Relaxed structures: I4/mmm HfH2(101) on Fm-3m Cu(111)

8 cells of HfH2(101) on 14 of Cu(111), with [12-1] along [11-2]; the film is strained by +3.1% and −1.6% in the plane and −0.5% along its normal. The learned potential PET-MAD placed the film on the substrate, for up to three pairs of terminations. DFT then relaxed up to 6 Å on each side of the interface, with the rest of the substrate held and the rest of the film rigid, and the same atoms of each slab alone.

The interface (84 Cu, 64 H and 32 Hf atoms), relaxed in r2SCAN+rVV10:
180
Lattice="-7.5718 -4.3716 0 2.5239 -8.7432 0 0 0 35.84" pbc="T T F"
Cu -5.047 -10.205 7.135
Cu -2.523 -10.205 7.135
Cu -6.309 -8.019 7.135
Cu -3.785 -8.019 7.135
Cu -1.261 -8.019 7.135
Cu 1.262 -8.019 7.135
Cu -5.047 -5.834 7.135
Cu -2.523 -5.834 7.135
Cu 0.001 -5.834 7.135
Cu -6.309 -3.648 7.135
Cu -3.785 -3.648 7.135
Cu -1.261 -3.648 7.135
Cu -2.523 -1.462 7.135
Cu 0.001 -1.462 7.135
Cu -5.048 -11.663 9.163
Cu -3.786 -9.477 9.163
Cu -1.262 -9.477 9.163
Cu -5.048 -7.291 9.163
Cu -2.524 -7.291 9.163
Cu 0 -7.291 9.163
Cu -6.31 -5.106 9.163
Cu -3.786 -5.105 9.163
Cu -1.262 -5.105 9.163
Cu 1.262 -5.106 9.163
Cu -5.048 -2.92 9.163
Cu -2.524 -2.92 9.163
Cu 0 -2.92 9.163
Cu -1.262 -0.734 9.163
Cu -3.781 -10.927 11.195
Cu -5.043 -8.741 11.195
Cu -2.519 -8.741 11.195
Cu 0.005 -8.741 11.195
Cu -6.305 -6.555 11.195
Cu -3.781 -6.555 11.195
Cu -1.257 -6.555 11.195
Cu 1.267 -6.555 11.195
Cu -7.567 -4.369 11.195
Cu -5.043 -4.369 11.195
Cu -2.519 -4.369 11.195
Cu 0.005 -4.369 11.195
Cu -3.781 -2.184 11.195
Cu -1.257 -2.184 11.195
Cu -5.042 -10.172 13.25
Cu -6.311 -8.011 13.25
Cu 1.269 -8.003 13.203
Cu -5.017 -5.851 13.224
Cu 0 -5.811 13.246
Cu -1.278 -3.652 13.246
Cu -6.286 -3.641 13.214
Cu -2.547 -1.476 13.241
Cu 0 -1.469 13.2
Cu -2.527 -10.204 13.287
Cu -3.774 -8.025 13.29
Cu -1.263 -8.023 13.265
Cu -2.511 -5.841 13.262
Cu -3.784 -3.657 13.261
Cu -5.001 -11.627 15.198
Cu 1.248 -9.464 15.174
Cu 0.038 -7.256 15.242
Cu -6.285 -5.13 15.171
Cu -5.053 -7.299 15.316
Cu -3.764 -5.126 15.306
Cu -1.262 -5.088 15.333
Cu 1.262 -5.066 15.321
Cu -5.031 -2.923 15.338
Cu -2.553 -2.924 15.335
Cu -0.044 -2.911 15.262
Cu -3.776 -9.466 15.411
Cu -1.263 -9.465 15.351
Cu -2.499 -7.288 15.354
Cu -7.556 -4.382 17.077
Cu 0.081 -8.682 17.268
Cu 1.378 -6.569 17.263
Cu -6.397 -6.543 17.258
Cu -5.116 -4.464 17.29
Cu -1.304 -2.09 17.287
Cu -3.76 -10.996 17.446
Cu -3.83 -6.598 17.376
Cu -1.163 -6.565 17.361
Cu -0.013 -4.319 17.409
Cu -1.275 -10.902 17.473
Cu -5.062 -8.73 17.486
Cu -2.487 -8.715 17.51
Cu -2.571 -4.393 17.456
H -3.6 -11.642 19.25
H -5.458 -8.934 19.247
H -3.007 -2.378 19.238
H -2.354 -8.425 19.274
H 0.798 -7.876 19.299
H -4.221 -5.692 19.27
H -1.075 -5.112 19.251
H 0.204 -1.867 19.291
Hf -5.022 -13.008 19.684
Hf 0.634 -5.894 19.744
Hf -0.621 -9.201 19.806
Hf -5.636 -6.993 19.787
Hf -2.489 -6.426 19.777
Hf -4.383 -3.716 19.777
Hf -1.248 -3.188 19.762
Hf -3.773 -9.725 19.866
H -5.198 -11.072 20.481
H -2.03 -10.527 20.52
H -3.899 -7.764 20.51
H -0.76 -7.237 20.491
H -5.816 -5.038 20.469
H -2.657 -4.5 20.507
H 0.504 -3.951 20.482
H -1.384 -1.225 20.468
H -0.501 -9.283 21.844
H -5.553 -7.095 21.838
H -2.402 -6.548 21.835
H 0.75 -6.019 21.817
H -7.451 -4.373 21.796
H -4.297 -3.826 21.834
H -1.131 -3.275 21.826
H -3.665 -9.843 21.877
Hf -5.094 -11.173 22.52
Hf -1.925 -10.616 22.537
Hf -3.824 -7.875 22.537
Hf -0.674 -7.329 22.532
Hf -5.729 -5.144 22.521
Hf -2.559 -4.598 22.531
Hf 0.605 -4.062 22.516
Hf -1.29 -1.321 22.518
H -3.319 -11.96 23.171
H -5.205 -9.238 23.179
H -2.051 -8.684 23.182
H 1.095 -8.141 23.166
H -3.95 -5.941 23.173
H -0.788 -5.399 23.17
H -2.675 -2.669 23.173
H 0.472 -2.131 23.168
H -4.857 -11.329 24.531
H -1.702 -10.782 24.531
H -3.595 -8.05 24.531
H -0.44 -7.503 24.531
H -5.488 -5.318 24.531
H -2.333 -4.771 24.531
H 0.822 -4.225 24.531
H -1.071 -1.492 24.531
Hf -4.994 -9.386 25.185
Hf -1.84 -8.84 25.185
Hf 1.315 -8.293 25.185
Hf -6.888 -6.654 25.185
Hf -3.733 -6.107 25.185
Hf -0.578 -5.561 25.185
Hf -5.625 -3.375 25.185
Hf -2.471 -2.829 25.185
H -3.236 -10.179 25.907
H -0.081 -9.632 25.907
H -5.129 -7.446 25.907
H -1.974 -6.9 25.907
H 1.181 -6.354 25.907
H -7.022 -4.714 25.907
H -3.867 -4.168 25.907
H -0.712 -3.621 25.907
H -4.78 -9.53 27.262
H -1.625 -8.984 27.262
H 1.53 -8.438 27.262
H -6.673 -6.798 27.262
H -3.518 -6.252 27.262
H -0.363 -5.705 27.262
H -5.411 -3.519 27.262
H -2.256 -2.973 27.262
Hf -3.008 -10.329 27.918
Hf 0.147 -9.783 27.918
Hf -4.901 -7.597 27.918
Hf -1.746 -7.051 27.918
Hf 1.409 -6.504 27.918
Hf -6.794 -4.865 27.918
Hf -3.639 -4.319 27.918
Hf -0.484 -3.772 27.918
H -4.441 -11.63 28.719
H -3.18 -8.351 28.719
H -0.025 -7.805 28.719
H -5.072 -5.619 28.719
H -1.918 -5.072 28.719
H 1.237 -4.526 28.719
H -3.811 -2.34 28.719
H -0.656 -1.794 28.719

The strained slab of I4/mmm HfH2(101) alone (64 H and 32 Hf atoms), relaxed in r2SCAN+rVV10:
96
Lattice="-7.5718 -4.3716 0 2.5239 -8.7432 0 0 0 23.04" pbc="T T F"
H -3.786 -11.558 6.672
H -5.679 -8.826 6.671
H -2.524 -8.279 6.671
H 0.631 -7.733 6.672
H -4.417 -5.547 6.672
H -1.262 -5 6.671
H -3.155 -2.269 6.672
H 0 -1.722 6.672
Hf -3.964 -9.585 7.521
Hf -0.809 -9.039 7.521
Hf 2.345 -8.493 7.521
Hf -5.857 -6.853 7.521
Hf -2.702 -6.307 7.521
Hf 0.453 -5.76 7.521
Hf -4.595 -3.575 7.521
Hf -1.44 -3.028 7.521
H -5.353 -10.937 8.128
H -2.198 -10.39 8.128
H -4.091 -7.658 8.128
H -0.936 -7.111 8.128
H -5.984 -4.926 8.128
H -2.829 -4.379 8.128
H 0.326 -3.833 8.127
H -1.567 -1.101 8.128
H -5.044 -13.029 9.481
H -3.782 -9.75 9.481
H -0.627 -9.204 9.481
H -5.675 -7.018 9.481
H -2.52 -6.471 9.481
H 0.635 -5.925 9.481
H -4.413 -3.739 9.481
H -1.258 -3.193 9.481
Hf -5.165 -11.103 10.192
Hf -2.011 -10.557 10.192
Hf -3.904 -7.825 10.192
Hf -0.749 -7.278 10.192
Hf -5.797 -5.092 10.192
Hf -2.641 -4.546 10.192
Hf 0.513 -3.999 10.192
Hf -1.38 -1.267 10.192
H -3.405 -11.905 10.84
H -5.298 -9.173 10.84
H -2.143 -8.627 10.84
H 1.012 -8.08 10.84
H -4.036 -5.894 10.84
H -0.881 -5.348 10.84
H -2.774 -2.616 10.84
H 0.381 -2.069 10.84
H -4.927 -11.296 12.194
H -1.772 -10.75 12.194
H -3.665 -8.018 12.194
H -0.51 -7.471 12.194
H -5.558 -5.286 12.194
H -2.403 -4.739 12.194
H 0.752 -4.193 12.194
H -1.141 -1.46 12.194
Hf -5.064 -9.354 12.849
Hf -1.91 -8.807 12.849
Hf 1.245 -8.261 12.849
Hf -3.803 -6.075 12.849
Hf -0.648 -5.529 12.849
Hf -5.696 -3.343 12.849
Hf -2.541 -2.797 12.849
Hf 0.614 -2.25 12.849
H -3.306 -10.147 13.571
H -0.151 -9.6 13.571
H -5.199 -7.414 13.571
H -2.044 -6.868 13.571
H 1.111 -6.322 13.571
H -7.092 -4.682 13.571
H -3.937 -4.136 13.571
H -0.782 -3.589 13.571
H -4.85 -9.498 14.925
H -1.695 -8.952 14.925
H 1.46 -8.405 14.925
H -6.743 -6.766 14.925
H -3.588 -6.22 14.925
H -0.433 -5.673 14.925
H -5.481 -3.487 14.925
H -2.326 -2.941 14.925
Hf -3.078 -10.297 15.581
Hf 0.077 -9.751 15.581
Hf -4.971 -7.565 15.581
Hf -1.816 -7.019 15.581
Hf 1.339 -6.472 15.581
Hf -6.864 -4.833 15.581
Hf -3.709 -4.286 15.581
Hf -0.554 -3.74 15.581
H -4.511 -11.598 16.382
H -3.25 -8.319 16.382
H -0.095 -7.772 16.382
H -5.142 -5.587 16.382
H -1.988 -5.04 16.382
H 1.167 -4.494 16.382
H -3.881 -2.308 16.382
H -0.726 -1.762 16.382
